Relaxed structures from a DFT study of Sn on Si's site at the C core of the basal 90° Shockley partial in SiC (P63mc)

They can include metastable forms and reference structures, such as a clean host or a free molecule. Learned potentials proposed many of the starting structures, and made any amorphous part.

The defect in the dipole's cell (C448Si447Sn), relaxed in r2SCAN:
896
Lattice="19.5527 -20.1928 -1.5565 17.7566 20.1928 1.5522 0 0 12.3107" pbc="T T T"
C 8.889 -5.505 -0.064
C 17.574 -17.964 -0.014
Si 19.364 -17.341 -0.009
C 19.452 -15.448 -0.011
Si 15.938 -14.794 -0.012
Si 21.24 -14.823 -0.011
C 15.97 -12.904 -0.012
C 21.282 -12.92 -0.013
Si 14.206 -12.275 -0.012
Si 19.511 -12.287 -0.012
Si 24.85 -12.308 -0.019
C 14.205 -10.402 -0.013
C 19.52 -10.395 -0.012
C 24.864 -10.396 -0.014
Si 12.429 -9.791 -0.014
Si 17.742 -9.765 -0.011
Si 23.083 -9.754 -0.012
Si 28.433 -9.755 -0.015
C 12.412 -7.918 -0.019
C 17.721 -7.873 -0.01
C 23.076 -7.844 -0.009
C 28.442 -7.827 -0.008
Si 8.883 -7.354 -0.036
Si 14.172 -7.284 -0.013
Si 19.49 -7.241 -0.009
Si 24.857 -7.196 -0.008
Si 30.235 -7.202 -0.016
C 14.131 -5.407 -0.009
C 19.438 -5.351 -0.008
C 24.829 -5.284 -0.003
C 30.26 -5.285 -0.021
Si 10.645 -4.888 -0.021
Si 5.405 -4.816 -0.021
Si 15.877 -4.752 -0.006
Si 21.203 -4.706 -0.009
Si 32.081 -4.687 -0.011
Si 26.619 -4.616 0.031
C 10.654 -3.056 -0.012
C 5.483 -2.932 -0.017
C 15.781 -2.862 0.001
C 21.089 -2.811 -0.011
C 32.162 -2.782 -0.017
Si 13.997 -2.263 0.005
Si 3.783 -2.242 0.011
Si 19.27 -2.199 -0.005
Si 24.643 -2.115 0.012
Si 30.374 -2.106 -0.029
C 13.805 -0.382 0.034
C 19.062 -0.313 -0.002
C 36.007 -0.303 -0.006
C 26.564 -2.682 0.092
C 4.041 -0.349 0.072
Si 5.912 0.237 0.124
Si 12.02 0.198 0.105
Si 27.171 0.538 0.371
Si 9.407 0.198 1.2
C 8.07 -3.029 1.36
Si 25.081 0.535 1.404
C 8.972 2.095 1.405
C 20.223 -17.979 1.534
Si 22.029 -17.361 1.538
C 22.115 -15.465 1.53
C 16.804 -15.432 1.526
Si 18.582 -14.807 1.526
Si 23.915 -14.849 1.522
C 13.326 -12.882 1.528
C 18.622 -12.911 1.526
C 23.951 -12.937 1.522
Si 16.856 -12.281 1.526
Si 22.176 -12.294 1.525
C 11.549 -10.411 1.526
C 16.86 -10.398 1.526
C 22.19 -10.393 1.527
C 27.54 -10.406 1.523
Si 9.773 -9.808 1.523
Si 15.084 -9.777 1.526
Si 20.408 -9.761 1.528
Si 25.76 -9.752 1.525
C 9.765 -7.944 1.51
C 15.064 -7.894 1.525
C 20.391 -7.862 1.529
C 25.762 -7.83 1.529
Si 11.529 -7.327 1.525
Si 16.825 -7.258 1.529
Si 22.167 -7.225 1.53
Si 27.549 -7.185 1.535
C 6.256 -5.458 1.515
C 11.509 -5.466 1.528
C 16.774 -5.373 1.532
C 22.12 -5.33 1.531
C 27.557 -5.266 1.547
Si 8.029 -4.879 1.456
Si 13.243 -4.791 1.53
Si 18.529 -4.727 1.532
Si 23.893 -4.675 1.534
Si 29.384 -4.653 1.533
C 2.884 -2.872 1.542
C 13.169 -2.902 1.542
C 18.417 -2.834 1.535
C 23.777 -2.781 1.536
C 29.454 -2.757 1.533
Si 6.37 -2.361 1.524
Si 11.394 -2.324 1.531
Si 16.616 -2.219 1.542
Si 21.941 -2.175 1.533
Si 33.115 -2.172 1.527
C 21.697 -0.293 1.531
C 33.358 -0.28 1.5
Si 19.899 0.328 1.541
Si 35.158 0.337 1.524
Si 29.925 0.396 1.524
C 19.732 2.22 1.542
Si 21.475 2.865 1.54
Si 31.856 2.895 1.543
C 5.242 4.698 1.537
C 10.691 4.661 1.53
C 16.076 4.714 1.544
C 21.4 4.75 1.545
C 31.92 4.78 1.543
Si 7.051 5.311 1.51
Si 12.473 5.319 1.539
Si 17.844 5.357 1.543
Si 28.427 5.458 1.548
C 7.074 7.233 1.528
C 12.444 7.232 1.54
C 17.802 7.252 1.544
C 23.121 7.283 1.547
C 28.427 7.322 1.542
Si 10.655 7.868 1.543
Si 16.017 7.872 1.544
Si 21.344 7.888 1.544
Si 26.652 7.916 1.548
C 10.66 9.783 1.545
C 16.008 9.767 1.545
C 21.33 9.765 1.542
C 26.644 9.776 1.538
Si 14.231 10.407 1.546
Si 19.559 10.396 1.543
Si 24.868 10.383 1.54
C 24.866 12.25 1.534
C 14.252 12.313 1.548
C 19.571 12.287 1.544
Si 16.041 12.931 1.547
Si 21.346 12.897 1.542
C 16.095 14.825 1.549
C 21.387 14.778 1.543
Si 17.89 15.45 1.549
Si 27.661 -2.091 1.607
C 11.151 -0.444 1.604
C 1.337 -0.317 1.552
C 16.404 -0.334 1.561
Si 3.142 0.302 1.569
Si 14.587 0.282 1.588
C 3.337 2.194 1.555
C 14.42 2.177 1.568
C 30.082 2.289 1.558
C 24.914 2.387 1.551
Si 5.159 2.797 1.552
Si 10.77 2.751 1.557
Si 16.177 2.823 1.555
Si 26.664 2.992 1.602
C 26.666 4.847 1.573
Si 23.15 5.404 1.551
C 18.002 17.346 1.555
Si 16.253 17.995 1.552
C 28.156 -0.238 1.738
C 6.739 -0.525 1.756
C 8.273 -0.529 2.469
Si 8.806 -2.361 2.905
Si 8.882 -7.343 3.045
C 8.877 -5.483 3.019
Si 10.616 -4.838 3.05
Si 24.684 -2.119 3.044
C 24.414 -0.237 3.001
C 30.818 -0.248 3.014
Si 22.559 0.36 3.049
Si 7.939 2.72 2.972
C 7.953 4.644 3.026
C 17.568 -17.963 3.065
Si 19.358 -17.34 3.068
C 19.448 -15.447 3.066
Si 15.948 -14.781 3.066
Si 21.236 -14.821 3.065
C 15.976 -12.897 3.067
C 21.28 -12.919 3.064
Si 14.208 -12.277 3.068
Si 19.509 -12.287 3.066
Si 24.853 -12.31 3.058
C 14.207 -10.405 3.066
C 19.519 -10.395 3.067
C 24.866 -10.398 3.064
Si 12.432 -9.796 3.064
Si 17.741 -9.767 3.067
Si 23.084 -9.755 3.066
Si 28.433 -9.757 3.065
C 12.419 -7.928 3.058
C 17.72 -7.875 3.068
C 23.077 -7.844 3.068
C 28.442 -7.828 3.074
Si 14.174 -7.286 3.063
Si 19.489 -7.242 3.068
Si 24.859 -7.198 3.068
Si 30.235 -7.202 3.076
C 14.134 -5.409 3.064
C 19.436 -5.353 3.071
C 24.832 -5.288 3.069
C 30.262 -5.286 3.084
Si 5.408 -4.82 3.064
Si 15.875 -4.748 3.07
Si 21.201 -4.708 3.07
Si 32.087 -4.694 3.074
Si 26.622 -4.619 3.076
C 5.493 -2.942 3.072
C 10.572 -2.948 3.058
C 15.773 -2.855 3.078
C 21.083 -2.816 3.071
C 32.181 -2.8 3.078
C 26.572 -2.687 3.079
Si 13.981 -2.25 3.085
Si 3.782 -2.249 3.08
Si 19.267 -2.2 3.075
Si 30.412 -2.11 3.07
C 3.968 -0.35 3.109
C 13.704 -0.368 3.141
C 19.054 -0.316 3.074
C 35.996 -0.301 3.075
Si 5.762 0.239 3.145
Si 0.498 0.321 3.094
Si 17.257 0.31 3.088
Si 32.561 0.362 3.052
C 6.062 2.131 3.067
C 11.668 2.115 3.111
C 17.088 2.204 3.088
C 22.36 2.247 3.081
C 32.707 2.256 3.076
C 27.527 2.378 3.148
Si 13.464 2.779 3.095
Si 18.838 2.844 3.082
Si 24.075 2.93 3.101
Si 34.481 2.872 3.076
Si 29.277 3 3.093
C 13.381 4.68 3.081
C 18.747 4.731 3.081
C 24.033 4.801 3.101
C 29.3 4.852 3.082
Si 9.76 5.281 3.066
Si 15.162 5.335 3.083
Si 20.505 5.375 3.083
Si 25.785 5.445 3.107
Si 31.07 5.437 3.081
C 9.758 7.212 3.076
C 15.124 7.24 3.082
C 20.466 7.263 3.083
C 25.771 7.311 3.09
Si 7.977 7.865 3.07
Si 13.335 7.863 3.082
Si 18.686 7.879 3.082
Si 23.995 7.904 3.085
Si 29.311 7.919 3.082
C 13.333 9.77 3.084
C 18.674 9.766 3.082
C 23.984 9.77 3.079
Si 11.555 10.425 3.083
Si 16.9 10.4 3.083
Si 22.212 10.39 3.081
C 11.569 12.348 3.086
C 16.919 12.298 3.084
C 22.217 12.27 3.08
Si 18.699 12.918 3.084
Si 23.99 12.867 3.073
Si 13.367 12.955 3.085
C 18.752 14.808 3.086
C 13.411 14.854 3.085
Si 20.537 15.426 3.084
Si 15.221 15.469 3.087
C 15.326 17.367 3.088
Si 18.907 17.979 3.095
Si 11.821 0.212 3.193
Si 27.876 0.565 3.443
Si 8.337 0.211 4.293
C 8.054 -3.01 4.494
Si 29.969 0.541 4.472
C 8.794 2.08 4.503
C 20.221 -17.978 4.604
Si 22.025 -17.358 4.606
C 22.114 -15.463 4.602
C 16.802 -15.434 4.606
Si 18.581 -14.809 4.606
Si 23.914 -14.847 4.595
C 13.323 -12.889 4.607
C 18.622 -12.912 4.606
C 23.95 -12.936 4.596
Si 16.856 -12.281 4.606
Si 22.176 -12.294 4.602
C 11.55 -10.411 4.603
C 16.859 -10.398 4.606
C 22.19 -10.393 4.604
C 27.539 -10.407 4.6
Si 9.773 -9.81 4.598
Si 15.084 -9.775 4.605
Si 20.408 -9.76 4.605
Si 25.76 -9.752 4.603
C 9.766 -7.947 4.583
C 15.063 -7.892 4.604
C 20.393 -7.86 4.607
C 25.761 -7.828 4.608
Si 11.529 -7.326 4.589
Si 16.824 -7.257 4.606
Si 22.17 -7.222 4.607
Si 27.544 -7.176 4.613
C 6.256 -5.464 4.596
C 11.508 -5.464 4.582
C 16.773 -5.372 4.609
C 22.126 -5.325 4.608
C 27.534 -5.242 4.625
Si 8.019 -4.871 4.555
Si 13.248 -4.801 4.603
Si 18.527 -4.727 4.61
Si 23.904 -4.668 4.607
Si 29.338 -4.602 4.609
C 2.888 -2.866 4.62
C 13.182 -2.921 4.613
C 18.414 -2.834 4.613
C 23.812 -2.766 4.599
C 29.336 -2.628 4.605
Si 11.414 -2.372 4.626
Si 6.374 -2.301 4.607
Si 16.614 -2.218 4.617
Si 21.953 -2.173 4.603
Si 33.126 -2.173 4.609
C 1.355 -0.317 4.64
C 16.412 -0.332 4.624
C 21.699 -0.293 4.58
C 33.358 -0.281 4.606
Si 14.602 0.285 4.641
Si 19.9 0.328 4.602
Si 35.155 0.338 4.617
Si 25.121 0.387 4.6
C 3.361 2.189 4.633
C 14.409 2.179 4.625
C 19.732 2.22 4.617
C 24.961 2.285 4.633
C 30.14 2.392 4.621
Si 10.687 2.683 4.603
Si 5.197 2.783 4.627
Si 16.173 2.824 4.622
Si 21.471 2.866 4.617
Si 31.89 2.938 4.617
C 10.656 4.62 4.611
C 5.253 4.688 4.615
C 16.078 4.714 4.62
C 21.398 4.751 4.621
C 26.664 4.834 4.649
C 31.94 4.809 4.618
Si 7.062 5.295 4.588
Si 12.455 5.295 4.617
Si 17.846 5.357 4.62
Si 23.144 5.417 4.627
Si 28.427 5.448 4.631
C 7.079 7.223 4.605
C 12.437 7.217 4.618
C 17.802 7.252 4.621
C 23.117 7.291 4.624
C 28.427 7.316 4.623
Si 10.654 7.857 4.615
Si 16.016 7.871 4.62
Si 21.342 7.891 4.622
Si 26.652 7.914 4.626
C 10.659 9.776 4.619
C 16.009 9.766 4.621
C 21.328 9.767 4.62
C 26.644 9.774 4.616
Si 14.231 10.407 4.621
Si 19.558 10.397 4.621
Si 24.869 10.383 4.617
C 14.252 12.314 4.623
C 19.571 12.287 4.622
C 24.867 12.253 4.612
Si 16.041 12.932 4.623
Si 21.346 12.897 4.62
C 16.094 14.826 4.625
C 21.387 14.778 4.621
Si 17.89 15.451 4.626
C 18 17.349 4.632
Si 16.25 17.995 4.63
Si 27.381 -2.063 4.674
C 6.59 -0.404 4.687
Si 3.174 0.298 4.666
Si 26.67 2.973 4.676
C 11.024 -0.543 4.835
C 26.895 -0.232 4.799
C 9.481 -0.56 5.512
Si 8.972 -2.392 5.968
C 17.574 -17.964 6.141
Si 19.364 -17.342 6.145
C 19.452 -15.448 6.144
Si 15.938 -14.794 6.144
Si 21.24 -14.823 6.143
C 15.97 -12.904 6.144
C 21.282 -12.92 6.142
Si 14.206 -12.275 6.144
Si 19.511 -12.287 6.143
Si 24.85 -12.308 6.135
C 14.205 -10.402 6.143
C 19.52 -10.395 6.144
C 24.864 -10.396 6.141
Si 12.429 -9.791 6.141
Si 17.742 -9.765 6.144
Si 23.083 -9.754 6.143
Si 28.433 -9.755 6.139
C 12.412 -7.918 6.136
C 17.721 -7.873 6.145
C 23.076 -7.844 6.146
C 28.442 -7.827 6.146
Si 8.882 -7.356 6.119
Si 14.172 -7.284 6.143
Si 19.49 -7.241 6.146
Si 24.857 -7.196 6.147
Si 30.235 -7.202 6.138
C 8.888 -5.508 6.091
C 14.131 -5.408 6.146
C 19.438 -5.351 6.147
C 30.26 -5.285 6.134
Si 10.643 -4.894 6.135
Si 5.407 -4.815 6.133
Si 15.876 -4.75 6.149
Si 21.203 -4.706 6.146
Si 32.081 -4.687 6.144
C 10.65 -3.066 6.143
C 5.486 -2.929 6.135
C 21.089 -2.811 6.144
C 32.162 -2.782 6.139
Si 19.27 -2.198 6.149
Si 30.374 -2.106 6.126
C 24.237 -0.261 6.104
C 36.006 -0.303 6.148
C 30.64 -0.215 6.079
Si 22.494 0.351 6.13
Si 32.494 0.372 6.124
C 11.694 2.117 6.122
Si 7.95 2.722 6.091
C 7.957 4.646 6.126
Si 9.76 5.284 6.145
Si 7.977 7.865 6.146
C 24.829 -5.284 6.152
Si 26.619 -4.616 6.186
C 15.776 -2.858 6.156
C 26.564 -2.682 6.247
Si 13.99 -2.257 6.158
Si 3.786 -2.24 6.165
Si 24.644 -2.115 6.167
C 13.789 -0.368 6.182
C 4.049 -0.346 6.225
C 19.064 -0.313 6.152
Si 11.991 0.222 6.221
Si 0.493 0.323 6.165
Si 17.252 0.31 6.164
C 6.092 2.14 6.182
C 17.085 2.203 6.159
C 22.351 2.246 6.152
C 32.696 2.257 6.155
C 27.516 2.355 6.227
Si 13.475 2.792 6.151
Si 18.837 2.841 6.157
Si 24.069 2.934 6.155
Si 29.268 2.948 6.176
Si 34.477 2.868 6.158
C 13.386 4.687 6.157
C 18.747 4.729 6.159
C 24.031 4.803 6.159
C 29.294 4.82 6.168
Si 15.165 5.338 6.157
Si 20.506 5.373 6.16
Si 25.784 5.443 6.181
Si 31.063 5.426 6.159
C 9.759 7.214 6.152
C 15.126 7.241 6.158
C 20.466 7.262 6.16
C 25.771 7.31 6.167
Si 13.336 7.862 6.156
Si 18.686 7.879 6.16
Si 23.995 7.903 6.163
Si 29.311 7.92 6.159
C 13.335 9.768 6.158
C 18.673 9.766 6.16
C 23.984 9.769 6.157
Si 11.557 10.42 6.157
Si 16.9 10.4 6.16
Si 22.212 10.389 6.158
C 11.575 12.337 6.162
C 16.919 12.299 6.162
C 22.217 12.269 6.157
Si 18.7 12.919 6.161
Si 23.991 12.864 6.152
Si 13.37 12.952 6.163
C 18.752 14.809 6.163
C 13.417 14.851 6.167
Si 20.538 15.429 6.162
Si 15.224 15.467 6.166
C 15.332 17.365 6.169
Si 18.91 17.98 6.174
Si 5.926 0.242 6.276
Si 27.171 0.538 6.526
Si 9.403 0.196 7.361
C 8.068 -3.032 7.515
Si 8.028 -4.881 7.611
Si 25.081 0.535 7.56
C 8.968 2.092 7.573
Si 10.768 2.75 7.638
C 20.223 -17.98 7.687
Si 22.029 -17.362 7.689
C 22.115 -15.466 7.683
C 16.805 -15.432 7.682
Si 18.582 -14.808 7.682
Si 23.915 -14.85 7.676
C 13.326 -12.882 7.683
C 18.622 -12.912 7.682
C 23.952 -12.938 7.676
Si 16.856 -12.281 7.682
Si 22.177 -12.294 7.68
C 11.549 -10.411 7.681
C 16.86 -10.398 7.682
C 22.19 -10.393 7.682
C 27.536 -10.398 7.678
Si 9.773 -9.808 7.679
Si 15.084 -9.777 7.682
Si 20.408 -9.761 7.683
Si 25.758 -9.749 7.68
C 9.764 -7.944 7.666
C 15.064 -7.894 7.681
C 20.391 -7.862 7.684
C 25.761 -7.828 7.685
Si 11.529 -7.327 7.681
Si 16.825 -7.258 7.683
Si 22.167 -7.225 7.685
Si 27.548 -7.184 7.69
C 6.255 -5.459 7.67
C 11.509 -5.466 7.684
C 16.774 -5.373 7.686
C 22.12 -5.33 7.686
C 27.557 -5.265 7.702
Si 13.243 -4.791 7.684
Si 18.529 -4.727 7.687
Si 23.893 -4.675 7.689
Si 29.384 -4.653 7.688
C 2.884 -2.873 7.694
C 13.169 -2.902 7.696
C 18.417 -2.834 7.689
C 23.777 -2.781 7.691
C 29.454 -2.757 7.688
Si 6.368 -2.363 7.679
Si 11.394 -2.325 7.676
Si 16.615 -2.219 7.696
Si 21.941 -2.175 7.688
Si 33.115 -2.172 7.682
C 11.153 -0.445 7.736
C 1.337 -0.318 7.704
C 16.403 -0.334 7.711
C 21.697 -0.293 7.686
C 33.358 -0.28 7.655
Si 3.141 0.302 7.719
Si 14.587 0.283 7.732
Si 19.899 0.328 7.696
Si 35.158 0.337 7.679
Si 29.925 0.396 7.679
C 3.334 2.194 7.699
C 14.417 2.178 7.691
C 19.732 2.22 7.697
C 30.082 2.289 7.714
C 24.914 2.387 7.707
Si 5.155 2.797 7.688
Si 16.175 2.823 7.694
Si 21.475 2.865 7.695
Si 31.856 2.895 7.699
C 5.242 4.699 7.688
C 10.69 4.66 7.689
C 16.076 4.714 7.697
C 21.4 4.75 7.7
C 26.666 4.847 7.729
C 31.92 4.78 7.698
Si 7.051 5.31 7.663
Si 12.473 5.319 7.696
Si 17.844 5.357 7.697
Si 23.15 5.404 7.706
Si 28.427 5.458 7.703
C 7.074 7.233 7.681
C 12.444 7.232 7.698
C 17.802 7.252 7.698
C 23.121 7.283 7.702
C 28.427 7.322 7.698
Si 10.655 7.868 7.688
Si 16.016 7.872 7.697
Si 21.344 7.887 7.699
Si 26.652 7.915 7.703
C 10.66 9.783 7.694
C 16.008 9.767 7.698
C 21.33 9.765 7.698
C 26.644 9.776 7.693
Si 14.231 10.407 7.697
Si 19.559 10.396 7.698
Si 24.868 10.382 7.695
C 24.865 12.249 7.69
C 14.252 12.313 7.701
C 19.572 12.287 7.699
Si 16.041 12.931 7.701
Si 21.347 12.898 7.697
C 16.095 14.825 7.704
C 21.388 14.779 7.697
Si 17.89 15.45 7.704
C 18.002 17.346 7.709
Si 16.253 17.995 7.707
Si 27.661 -2.091 7.763
Si 26.664 2.992 7.758
C 6.735 -0.527 7.911
C 28.156 -0.238 7.893
C 8.266 -0.535 8.627
Si 8.804 -2.364 9.058
C 11.765 2.063 9.098
Si 7.877 2.714 9.107
C 17.57 -17.964 9.221
Si 19.361 -17.341 9.224
C 19.449 -15.448 9.222
Si 15.948 -14.781 9.222
Si 21.238 -14.822 9.221
C 15.976 -12.897 9.222
C 21.281 -12.92 9.219
Si 14.208 -12.277 9.223
Si 19.51 -12.287 9.221
Si 24.853 -12.309 9.213
C 14.207 -10.404 9.222
C 19.52 -10.396 9.222
C 24.865 -10.396 9.219
Si 12.432 -9.796 9.219
Si 17.741 -9.767 9.222
Si 23.083 -9.755 9.221
Si 28.431 -9.753 9.22
C 12.419 -7.928 9.214
C 17.72 -7.875 9.223
C 23.076 -7.844 9.223
C 28.441 -7.825 9.229
Si 8.882 -7.341 9.2
Si 14.174 -7.285 9.218
Si 19.489 -7.242 9.223
Si 24.858 -7.196 9.224
Si 30.235 -7.201 9.231
C 8.877 -5.481 9.175
C 14.135 -5.408 9.219
C 19.436 -5.353 9.226
C 24.832 -5.287 9.225
C 30.262 -5.285 9.239
Si 5.406 -4.822 9.218
Si 10.618 -4.833 9.205
Si 15.877 -4.75 9.225
Si 21.201 -4.708 9.225
Si 32.087 -4.695 9.23
Si 26.622 -4.619 9.231
C 5.489 -2.946 9.224
C 10.574 -2.937 9.213
C 15.777 -2.858 9.232
C 21.083 -2.816 9.226
C 32.182 -2.8 9.234
C 26.572 -2.687 9.234
Si 3.778 -2.252 9.234
Si 13.989 -2.257 9.238
Si 19.267 -2.2 9.229
Si 24.684 -2.119 9.2
Si 30.412 -2.11 9.225
C 19.052 -0.316 9.228
C 35.996 -0.302 9.23
C 24.413 -0.237 9.156
C 30.819 -0.248 9.17
Si 0.497 0.321 9.247
Si 17.254 0.31 9.241
Si 22.558 0.36 9.205
Si 32.562 0.362 9.207
C 6.021 2.129 9.205
C 17.08 2.204 9.237
C 22.359 2.247 9.237
C 32.708 2.256 9.231
Si 13.491 2.781 9.223
Si 18.833 2.844 9.235
Si 34.482 2.871 9.231
Si 29.277 3 9.248
C 7.95 4.644 9.182
C 13.382 4.685 9.237
C 18.746 4.731 9.236
C 29.3 4.852 9.238
Si 9.752 5.321 9.208
Si 15.163 5.338 9.237
Si 20.505 5.374 9.238
Si 31.07 5.437 9.237
C 9.75 7.239 9.218
C 15.126 7.242 9.236
C 20.466 7.263 9.238
C 25.771 7.311 9.246
Si 7.972 7.877 9.222
Si 13.339 7.874 9.235
Si 18.686 7.879 9.237
Si 23.995 7.903 9.241
Si 29.311 7.919 9.237
C 13.335 9.777 9.236
C 18.673 9.766 9.237
C 23.984 9.769 9.235
Si 11.554 10.426 9.236
Si 16.9 10.401 9.238
Si 22.212 10.39 9.236
C 11.569 12.349 9.24
C 16.919 12.299 9.239
C 22.216 12.269 9.235
Si 18.699 12.918 9.239
Si 23.99 12.866 9.228
Si 13.367 12.955 9.239
C 18.752 14.808 9.241
C 13.411 14.854 9.24
Si 20.536 15.426 9.239
Si 15.221 15.469 9.242
C 15.326 17.367 9.243
Si 18.907 17.979 9.248
C 3.957 -0.354 9.262
C 13.722 -0.38 9.289
Si 5.745 0.234 9.294
Si 11.861 0.194 9.306
C 27.527 2.378 9.304
Si 24.074 2.93 9.257
C 24.033 4.801 9.256
Si 25.784 5.445 9.262
Si 27.876 0.565 9.599
Si 8.288 0.178 10.451
Si 29.969 0.541 10.628
C 9.766 -7.946 10.739
Si 11.529 -7.324 10.744
C 11.508 -5.46 10.737
Si 8.019 -4.869 10.711
C 8.052 -3.007 10.651
C 21.697 -0.293 10.735
C 8.576 2.025 10.659
Si 7.059 5.298 10.743
C 20.222 -17.978 10.762
Si 22.027 -17.359 10.767
C 22.115 -15.464 10.759
C 16.802 -15.434 10.761
Si 18.581 -14.809 10.762
Si 23.915 -14.848 10.752
C 13.323 -12.889 10.762
C 18.622 -12.913 10.761
C 23.951 -12.937 10.752
Si 16.856 -12.281 10.762
Si 22.177 -12.294 10.757
C 11.55 -10.411 10.758
C 16.86 -10.397 10.762
C 22.19 -10.393 10.76
C 27.535 -10.399 10.756
Si 9.774 -9.809 10.753
Si 15.084 -9.775 10.76
Si 20.408 -9.76 10.761
Si 25.758 -9.748 10.758
C 15.063 -7.892 10.759
C 20.393 -7.86 10.762
C 25.759 -7.826 10.763
Si 16.825 -7.258 10.762
Si 22.17 -7.222 10.762
Si 27.543 -7.175 10.769
C 6.255 -5.464 10.752
C 16.774 -5.373 10.764
C 22.126 -5.325 10.764
C 27.534 -5.241 10.781
Si 13.249 -4.8 10.758
Si 18.528 -4.727 10.765
Si 23.904 -4.667 10.762
Si 29.339 -4.602 10.765
C 2.886 -2.868 10.776
C 13.185 -2.919 10.768
C 18.415 -2.835 10.768
C 23.811 -2.765 10.754
C 29.337 -2.628 10.761
Si 11.419 -2.359 10.781
Si 6.362 -2.312 10.763
Si 16.616 -2.22 10.772
Si 21.952 -2.173 10.758
Si 33.126 -2.173 10.764
Si 27.38 -2.063 10.829
C 6.559 -0.424 10.842
C 1.351 -0.318 10.796
C 16.414 -0.333 10.78
C 33.358 -0.281 10.762
Si 3.168 0.296 10.821
Si 14.604 0.281 10.797
Si 19.897 0.327 10.757
Si 35.156 0.338 10.772
Si 25.121 0.387 10.755
C 3.352 2.187 10.789
C 14.408 2.176 10.78
C 19.727 2.22 10.772
C 24.96 2.285 10.788
C 30.14 2.391 10.777
Sn 10.635 2.653 10.775
Si 5.181 2.781 10.781
Si 16.171 2.823 10.777
Si 21.467 2.865 10.773
Si 31.89 2.937 10.773
Si 26.67 2.973 10.831
C 5.25 4.687 10.77
C 16.078 4.715 10.775
C 10.655 4.802 10.766
C 21.397 4.751 10.776
C 26.664 4.834 10.804
C 31.94 4.809 10.774
Si 12.468 5.336 10.772
Si 17.846 5.357 10.775
Si 23.143 5.417 10.782
Si 28.427 5.448 10.786
C 7.08 7.228 10.76
C 12.45 7.245 10.774
C 17.803 7.252 10.776
C 23.116 7.291 10.779
C 28.427 7.316 10.778
Si 10.652 7.865 10.77
Si 16.017 7.873 10.775
Si 21.341 7.89 10.777
Si 26.652 7.914 10.782
C 10.658 9.782 10.774
C 16.008 9.768 10.776
C 21.328 9.767 10.775
C 26.644 9.774 10.771
Si 14.231 10.41 10.776
Si 19.557 10.397 10.776
Si 24.869 10.384 10.772
C 14.252 12.316 10.778
C 19.57 12.286 10.777
C 24.867 12.254 10.767
Si 16.041 12.932 10.778
Si 21.345 12.896 10.775
C 16.094 14.826 10.78
C 21.386 14.777 10.776
Si 17.89 15.451 10.781
C 18 17.349 10.787
Si 16.25 17.995 10.784
C 11.041 -0.519 10.993
C 26.895 -0.232 10.954
C 9.483 -0.548 11.66
Si 8.975 -2.386 12.123
C 30.641 -0.215 12.234
C 24.236 -0.261 12.259
Si 0.493 0.322 12.323
Si 17.25 0.31 12.322
Si 22.493 0.351 12.285
Si 32.494 0.372 12.28
C 17.078 2.203 12.319
C 22.35 2.246 12.307
C 32.696 2.257 12.31
Si 7.892 2.717 12.266
Si 13.51 2.793 12.336
Si 18.833 2.841 12.314
Si 24.069 2.934 12.31
Si 29.268 2.948 12.331
Si 34.478 2.868 12.313
C 7.954 4.646 12.282
C 13.388 4.691 12.311
C 18.746 4.729 12.315
C 24.03 4.803 12.314
C 29.294 4.82 12.324
Si 9.751 5.326 12.313
Si 15.167 5.342 12.313
Si 20.505 5.373 12.316
Si 25.784 5.443 12.336
Si 31.063 5.426 12.315
C 9.751 7.242 12.321
C 15.128 7.244 12.315
C 20.466 7.262 12.316
C 25.77 7.31 12.322
Si 7.972 7.877 12.305
Si 13.341 7.873 12.314
Si 18.686 7.879 12.315
Si 23.995 7.903 12.318
Si 29.311 7.92 12.315
C 13.337 9.775 12.316
C 18.673 9.766 12.315
C 23.984 9.77 12.312
Si 11.556 10.421 12.315
Si 16.899 10.4 12.316
Si 22.212 10.389 12.314
C 11.575 12.337 12.318
C 16.918 12.299 12.317
C 22.216 12.269 12.313
Si 18.699 12.918 12.317
Si 23.991 12.864 12.308
Si 13.37 12.952 12.32
C 18.751 14.809 12.319
C 13.417 14.851 12.323
Si 20.537 15.428 12.318
Si 15.224 15.467 12.321
C 15.333 17.365 12.324
Si 18.909 17.979 12.329
C 6.058 2.137 12.352
C 27.516 2.354 12.382
C 11.799 2.067 12.455
